Relaxed structures: P63/mcm Hf5Si3(0001) on Fd-3m Ge(111)

1 cell of Hf5Si3(0001) on 4 of Ge(111), with [2-1-10] along [10-1]; the film is strained by +2.0% and +2.0% in the plane and −0.7% along its normal. The learned potential PET-MAD placed the film on the substrate, for up to three pairs of terminations. DFT then relaxed up to 6 Å on each side of the interface, with the rest of the substrate held and the rest of the film rigid, and the same atoms of each slab alone.

The interface (56 Ge, 4 H, 25 Hf and 15 Si atoms), relaxed in r2SCAN+rVV10:
100
Lattice="8.0016 0 0 -4.0008 6.9296 0 0 0 50.4" pbc="T T F"
H 2.011 1.156 7.458
H 6.012 1.156 7.458
H 0.01 4.621 7.458
H 4.011 4.621 7.458
Ge 2.009 1.157 8.999
Ge 6.01 1.157 8.999
Ge 0.009 4.622 8.999
Ge 4.01 4.622 8.999
Ge 0.008 2.312 9.779
Ge 4.009 2.312 9.779
Ge -1.992 5.776 9.779
Ge 2.008 5.776 9.779
Ge 0.007 2.311 12.223
Ge 4.008 2.311 12.223
Ge -1.993 5.775 12.223
Ge 2.008 5.775 12.223
Ge 0.007 0.001 13.046
Ge 4.008 0.001 13.046
Ge -1.993 3.465 13.046
Ge 2.007 3.465 13.046
Ge 0 0 15.495
Ge 4.001 0 15.495
Ge -2 3.465 15.495
Ge 2 3.465 15.495
Ge 2 1.155 16.311
Ge 6.001 1.155 16.311
Ge 0 4.62 16.311
Ge 4.001 4.62 16.311
Ge 2 1.155 18.761
Ge 6.001 1.155 18.761
Ge 0 4.62 18.761
Ge 4.001 4.62 18.761
Ge 0 2.31 19.578
Ge 4.001 2.31 19.578
Ge -2 5.775 19.578
Ge 2 5.775 19.578
Ge 0 2.31 22.028
Ge 4.001 2.31 22.028
Ge -2 5.775 22.028
Ge 2 5.775 22.028
Ge 0 0 22.845
Ge 4.001 0 22.845
Ge -2 3.465 22.845
Ge 2 3.465 22.845
Ge 3.919 0.023 25.296
Ge -1.969 3.536 25.286
Ge 1.981 3.475 25.332
Ge 4.014 6.856 25.291
Ge 5.992 1.173 25.891
Ge 1.914 1.172 26.184
Ge 4.011 4.56 26.2
Ge 0.018 4.681 26.206
Ge 5.944 1.206 28.285
Ge 1.569 1.096 28.661
Ge 4.253 4.306 28.691
Ge 0.105 4.971 28.701
Ge 2.539 5.888 29.412
Ge 3.725 1.775 29.528
Ge -0.331 2.71 29.573
Ge -2.022 5.812 29.858
Hf 2.016 3.511 30.627
Hf 5.946 1.142 30.854
Hf 3.932 5.797 32.144
Hf 3.023 0.613 32.191
Si 0.454 1.55 32.19
Si 4.416 3.082 32.248
Hf -0.998 3.988 32.194
Si 1.107 5.762 32.279
Hf 6.018 1.162 33.54
Hf 1.981 3.46 33.486
Hf 0.983 0.585 34.892
Si 3.562 1.573 34.86
Si -0.433 3.071 34.885
Hf 5.002 4.059 34.897
Hf 0.01 5.774 34.911
Si 2.859 5.767 34.855
Hf 6.002 1.159 36.242
Hf 2 3.469 36.242
Hf 3.014 0.603 37.595
Si 0.442 1.557 37.596
Si 4.436 3.073 37.596
Hf -0.99 4.023 37.596
Si 1.123 5.776 37.595
Hf 3.977 5.78 37.595
Hf 6.002 1.158 38.978
Hf 1.999 3.469 38.979
Hf 0.987 0.604 40.258
Si 3.566 1.56 40.311
Si -0.434 3.066 40.309
Hf 4.986 4.022 40.257
Hf 0.023 5.78 40.257
Si 2.868 5.778 40.311
Hf 6.002 1.159 41.85
Hf 1.997 3.467 41.85
Hf 2.974 0.528 42.84
Hf -1.033 4.108 42.836
Hf 4.067 5.779 42.837
Si 0.459 1.524 42.915
Si 4.457 3.103 42.914
Si 1.094 5.779 42.914

The strained slab of P63/mcm Hf5Si3(0001) alone (25 Hf and 15 Si atoms), relaxed in r2SCAN+rVV10:
40
Lattice="8.0016 0 0 -4.0008 6.9296 0 0 0 25.6" pbc="T T F"
Hf 5.93 1.158 6.766
Hf 2.004 3.417 6.766
Si 0.405 1.56 7.972
Si 4.398 3.032 8.034
Si 1.121 5.767 7.967
Hf 2.975 0.567 8.237
Hf -0.991 4 8.274
Hf 3.932 5.779 8.277
Hf 5.995 1.151 9.444
Hf 1.972 3.476 9.443
Hf 0.964 0.619 10.816
Si 3.549 1.56 10.821
Hf 4.981 4.041 10.834
Hf 0.025 5.78 10.816
Si -0.46 3.089 10.86
Si 2.877 5.783 10.861
Hf 5.984 1.157 12.179
Hf 1.983 3.468 12.178
Hf 2.997 0.602 13.532
Si 0.424 1.555 13.533
Si 4.418 3.072 13.533
Hf -1.008 4.021 13.533
Si 1.105 5.774 13.532
Hf 3.959 5.778 13.532
Hf 5.984 1.156 14.915
Hf 1.982 3.467 14.916
Hf 0.969 0.602 16.194
Si 3.549 1.559 16.247
Si -0.452 3.064 16.246
Hf 4.968 4.02 16.194
Hf 0.005 5.778 16.194
Si 2.851 5.777 16.248
Hf 5.984 1.158 17.787
Hf 1.979 3.465 17.787
Hf 2.956 0.527 18.777
Hf -1.051 4.106 18.773
Hf 4.049 5.777 18.774
Si 0.441 1.522 18.852
Si 4.439 3.102 18.851
Si 1.076 5.777 18.85

The interface (56 Ge, 4 H, 25 Hf and 15 Si atoms), relaxed in r2SCAN+rVV10:
100
Lattice="8.0016 0 0 -4.0008 6.9296 0 0 0 50.4" pbc="T T F"
H 2.011 1.156 6.958
H 6.012 1.156 6.958
H 0.01 4.621 6.958
H 4.011 4.621 6.958
Ge 2.009 1.157 8.5
Ge 6.01 1.157 8.5
Ge 0.009 4.622 8.5
Ge 4.01 4.622 8.5
Ge 0.008 2.312 9.279
Ge 4.009 2.312 9.279
Ge -1.992 5.776 9.279
Ge 2.008 5.776 9.279
Ge 0.007 2.311 11.724
Ge 4.008 2.311 11.724
Ge -1.993 5.775 11.724
Ge 2.008 5.775 11.724
Ge 0.007 0.001 12.546
Ge 4.008 0.001 12.546
Ge -1.993 3.465 12.546
Ge 2.007 3.465 12.546
Ge 0 0 14.995
Ge 4.001 0 14.995
Ge -2 3.465 14.995
Ge 2 3.465 14.995
Ge 2 1.155 15.812
Ge 6.001 1.155 15.812
Ge 0 4.62 15.812
Ge 4.001 4.62 15.812
Ge 2 1.155 18.262
Ge 6.001 1.155 18.262
Ge 0 4.62 18.262
Ge 4.001 4.62 18.262
Ge 0 2.31 19.079
Ge 4.001 2.31 19.079
Ge -2 5.775 19.079
Ge 2 5.775 19.079
Ge 0 2.31 21.529
Ge 4.001 2.31 21.529
Ge -2 5.775 21.529
Ge 2 5.775 21.529
Ge 0 0 22.345
Ge 4.001 0 22.345
Ge -2 3.465 22.345
Ge 2 3.465 22.345
Ge 0.038 0.009 24.795
Ge 1.995 3.462 24.816
Ge 5.959 3.493 24.788
Ge -0.032 6.9 24.791
Ge 5.989 1.151 25.494
Ge -0.03 4.589 25.627
Ge 2.025 1.163 25.681
Ge 3.969 4.654 25.657
Ge 5.962 1.154 27.922
Ge -0.161 4.513 28.096
Ge 3.925 4.848 28.138
Ge 2.215 1.147 28.175
Ge -0.074 2.074 29
Ge 1.716 5.956 29.039
Ge 4.346 2.502 29.114
Ge -2.026 5.793 29.257
Hf 2.003 3.458 29.894
Si -0.448 3.08 31.421
Hf 0.972 0.625 31.493
Si 3.514 1.551 31.471
Hf 4.96 4.033 31.492
Si 2.869 5.742 31.467
Hf 0.017 5.772 31.506
Hf 5.994 1.152 32.564
Hf 1.965 3.466 32.714
Hf 2.969 0.555 34.121
Si 0.406 1.544 34.109
Si 4.415 3.031 34.087
Hf -1.007 4.022 34.117
Si 1.114 5.78 34.105
Hf 3.963 5.761 34.122
Hf 5.983 1.147 35.432
Hf 1.979 3.46 35.457
Hf 0.969 0.596 36.811
Si 3.545 1.544 36.811
Si -0.459 3.062 36.812
Hf 4.969 4.017 36.811
Hf 0.006 5.767 36.812
Si 2.858 5.774 36.812
Hf 5.981 1.148 38.192
Hf 1.983 3.459 38.169
Hf 2.997 0.609 39.516
Si 0.402 1.532 39.516
Si 4.44 3.055 39.515
Hf -0.996 4.002 39.517
Si 1.103 5.791 39.516
Hf 3.942 5.764 39.516
Hf 1.983 3.461 40.853
Hf 5.979 1.147 41.088
Hf 1 0.548 42.049
Hf 4.996 4.071 42.046
Hf -0.062 5.768 42.046
Si 3.517 1.607 42.246
Si -0.397 3.059 42.239
Si 2.822 5.718 42.244
Hf 1.97 3.461 43.521

The strained slab of P63/mcm Hf5Si3(0001) alone (25 Hf and 15 Si atoms), relaxed in r2SCAN+rVV10:
40
Lattice="8.0016 0 0 -4.0008 6.9296 0 0 0 26.88" pbc="T T F"
Hf 1.983 3.46 6.734
Si 2.874 5.725 7.943
Si 3.511 1.571 7.965
Si -0.424 3.092 7.953
Hf 0.974 0.59 8.215
Hf 4.984 4.03 8.192
Hf -0.01 5.77 8.192
Hf 5.991 1.152 9.146
Hf 1.978 3.464 9.382
Hf 2.991 0.596 10.729
Si 0.403 1.544 10.743
Si 4.435 3.037 10.732
Hf -0.998 4 10.728
Si 1.106 5.8 10.726
Hf 3.94 5.773 10.723
Hf 5.987 1.148 12.062
Hf 1.984 3.47 12.076
Hf 0.976 0.603 13.438
Si 3.552 1.551 13.438
Si -0.453 3.069 13.439
Hf 4.975 4.025 13.438
Hf 0.012 5.775 13.439
Si 2.864 5.781 13.439
Hf 5.988 1.155 14.819
Hf 1.989 3.466 14.796
Hf 3.004 0.616 16.142
Si 0.408 1.54 16.143
Si 4.447 3.062 16.142
Hf -0.989 4.009 16.144
Si 1.109 5.798 16.143
Hf 3.948 5.772 16.143
Hf 1.989 3.469 17.48
Hf 5.985 1.154 17.715
Hf 1.007 0.555 18.676
Hf 5.003 4.079 18.673
Hf -0.056 5.775 18.673
Si 3.523 1.615 18.873
Si -0.39 3.067 18.866
Si 2.829 5.726 18.871
Hf 1.976 3.469 20.148

The interface (56 Ge, 4 H, 25 Hf and 15 Si atoms), relaxed in r2SCAN+rVV10:
100
Lattice="8.0016 0 0 -4.0008 6.9296 0 0 0 50.4" pbc="T T F"
H 2.011 1.156 7.029
H 6.012 1.156 7.029
H 0.01 4.621 7.029
H 4.011 4.621 7.029
Ge 2.009 1.157 8.57
Ge 6.01 1.157 8.57
Ge 0.009 4.622 8.57
Ge 4.01 4.622 8.57
Ge 0.008 2.312 9.35
Ge 4.009 2.312 9.35
Ge -1.992 5.776 9.35
Ge 2.008 5.776 9.35
Ge 0.007 2.311 11.795
Ge 4.008 2.311 11.795
Ge -1.993 5.775 11.795
Ge 2.008 5.775 11.795
Ge 0.007 0.001 12.617
Ge 4.008 0.001 12.617
Ge -1.993 3.465 12.617
Ge 2.007 3.465 12.617
Ge 0 0 15.066
Ge 4.001 0 15.066
Ge -2 3.465 15.066
Ge 2 3.465 15.066
Ge 2 1.155 15.882
Ge 6.001 1.155 15.882
Ge 0 4.62 15.882
Ge 4.001 4.62 15.882
Ge 2 1.155 18.332
Ge 6.001 1.155 18.332
Ge 0 4.62 18.332
Ge 4.001 4.62 18.332
Ge 0 2.31 19.149
Ge 4.001 2.31 19.149
Ge -2 5.775 19.149
Ge 2 5.775 19.149
Ge 0 2.31 21.599
Ge 4.001 2.31 21.599
Ge -2 5.775 21.599
Ge 2 5.775 21.599
Ge 0 0 22.416
Ge 4.001 0 22.416
Ge -2 3.465 22.416
Ge 2 3.465 22.416
Ge -0.01 0.028 24.855
Ge 4.024 0.069 24.87
Ge -2.003 3.502 24.889
Ge 1.991 3.51 24.865
Ge 1.985 1.193 25.627
Ge -0.008 4.696 25.679
Ge 3.988 4.664 25.681
Ge 6.028 1.199 25.754
Ge 2.05 1.297 28.044
Ge 4.064 4.764 28.145
Ge 0 4.738 28.153
Ge 5.987 1.199 28.267
Ge 0.059 2.414 28.96
Ge 3.974 2.443 29.017
Ge -1.976 6.009 29.045
Ge 2.009 5.777 29.196
Si 4.355 1.349 31.32
Si 0.349 2.827 31.34
Hf 3.007 3.805 31.319
Si -2.958 5.591 31.339
Hf -0.144 5.579 31.304
Hf 6.891 0.4 31.416
Hf 5.902 3.277 32.448
Hf 1.94 0.957 32.457
Si 3.498 2.872 33.94
Hf 0.93 3.874 33.931
Si -1.208 5.593 33.938
Hf 4.913 0.404 33.984
Si -0.506 1.384 33.958
Hf 3.952 5.582 33.979
Hf 1.945 0.979 35.284
Hf 5.931 3.298 35.285
Hf 6.944 0.423 36.666
Si 4.371 1.376 36.667
Si 0.364 2.893 36.666
Hf 2.94 3.843 36.667
Si -2.949 5.596 36.666
Hf -0.095 5.599 36.666
Hf 1.929 0.978 38.02
Hf 5.93 3.289 38.021
Hf 4.912 0.432 39.362
Si -0.511 1.369 39.366
Si 3.49 2.895 39.364
Hf 0.911 3.833 39.366
Si -1.189 5.597 39.365
Hf 3.965 5.598 39.366
Hf 1.931 0.977 40.763
Hf 5.929 3.287 40.764
Hf 6.939 0.411 41.931
Hf 2.938 3.859 41.932
Hf -0.082 5.599 41.928
Si 4.354 1.404 42.148
Si 0.35 2.863 42.151
Si -2.909 5.601 42.155
Hf 1.934 0.99 43.442
Hf 5.925 3.288 43.443

The strained slab of P63/mcm Hf5Si3(0001) alone (25 Hf and 15 Si atoms), relaxed in r2SCAN+rVV10:
40
Lattice="8.0016 0 0 -4.0008 6.9296 0 0 0 25.6" pbc="T T F"
Si 4.446 1.439 6.645
Si -2.981 5.728 6.65
Si 0.437 3.075 6.67
Hf 6.987 0.558 6.839
Hf 2.98 3.962 6.833
Hf -0.068 5.72 6.831
Hf 1.985 1.097 7.783
Hf 5.952 3.421 7.782
Si -0.45 1.538 9.347
Hf 4.953 0.567 9.376
Si 3.539 3.011 9.356
Hf 0.973 4.002 9.378
Si -1.169 5.729 9.355
Hf 4.01 5.732 9.377
Hf 1.977 1.117 10.684
Hf 5.975 3.429 10.683
Hf 6.986 0.554 12.072
Si 4.413 1.508 12.074
Si 0.406 3.024 12.073
Hf 2.981 3.974 12.074
Si -2.907 5.727 12.072
Hf -0.053 5.731 12.073
Hf 1.971 1.109 13.427
Hf 5.972 3.42 13.428
Hf 4.953 0.563 14.769
Si -0.469 1.5 14.773
Si 3.531 3.026 14.771
Hf 0.952 3.964 14.773
Si -1.147 5.728 14.771
Hf 4.007 5.729 14.772
Hf 1.973 1.108 16.17
Hf 5.971 3.419 16.171
Hf 6.981 0.542 17.338
Hf 2.979 3.99 17.339
Hf -0.041 5.73 17.334
Si 4.396 1.535 17.555
Si 0.392 2.994 17.558
Si -2.867 5.732 17.562
Hf 1.976 1.121 18.849
Hf 5.966 3.419 18.85
